Relaxed crystal structures

BaSr11Al4O16F4 (P422), relaxed in r2SCAN+rVV10:
{"group": "P422", "cell": {"a": 6.761, "c": 11.133}, "sites": [["Ba", "1a", 0, 0, 0], ["Sr", "1b", 0, 0, 0.5], ["Sr", "1c", 0.5, 0.5, 0], ["Sr", "1d", 0.5, 0.5, 0.5], ["Sr", "8p", 0.1685, 0.333, 0.2513], ["Al", "2e", 0.5, 0, 0], ["Al", "2f", 0.5, 0, 0.5], ["O", "8p", 0.1429, 0.3579, 0.6015], ["O", "8p", 0.1454, 0.362, 0.8972], ["F", "2g", 0, 0, 0.2565], ["F", "2h", 0.5, 0.5, 0.2535]]}

Pr2CF2 (P-3m1), relaxed in r2SCAN+rVV10:
{"group": "P-3m1", "cell": {"a": 3.875, "c": 6.622}, "sites": [["Pr", "2d", "1/3", "2/3", 0.2195], ["C", "1a", 0, 0, 0], ["F", "2d", "1/3", "2/3", 0.6089]]}

CsNaF2 (P4/nmm), relaxed in r2SCAN+rVV10:
{"group": "P4/nmm", "origin": 2, "cell": {"a": 4.258, "c": 8.423}, "sites": [["Cs", "2c", 0.25, 0.25, 0.3171], ["Na", "2c", 0.25, 0.25, 0.9207], ["F", "2a", 0.75, 0.25, 0], ["F", "2c", 0.25, 0.25, 0.6606]]}

Ba(BF4)2 (C2/m), relaxed in r2SCAN+rVV10:
{"group": "C2/m", "cell": {"a": 12.446, "b": 4.991, "c": 4.664, "beta": 111.37}, "sites": [["Ba", "2a", 0, 0, 0], ["B", "4i", 0.3476, 0, 0.2828], ["F", "4i", 0.2285, 0, 0.141], ["F", "4i", 0.3992, 0, 0.0572], ["F", "8j", 0.1151, 0.2695, 0.5376]]}

Ba(BF4)2 (C2/m), relaxed in r2SCAN:
{"group": "C2/m", "cell": {"a": 12.531, "b": 5.024, "c": 4.747, "beta": 111.95}, "sites": [["Ba", "2a", 0, 0, 0], ["B", "4i", 0.348, 0, 0.2875], ["F", "4i", 0.2293, 0, 0.1422], ["F", "4i", 0.4004, 0, 0.0689], ["F", "8j", 0.1153, 0.2711, 0.5343]]}
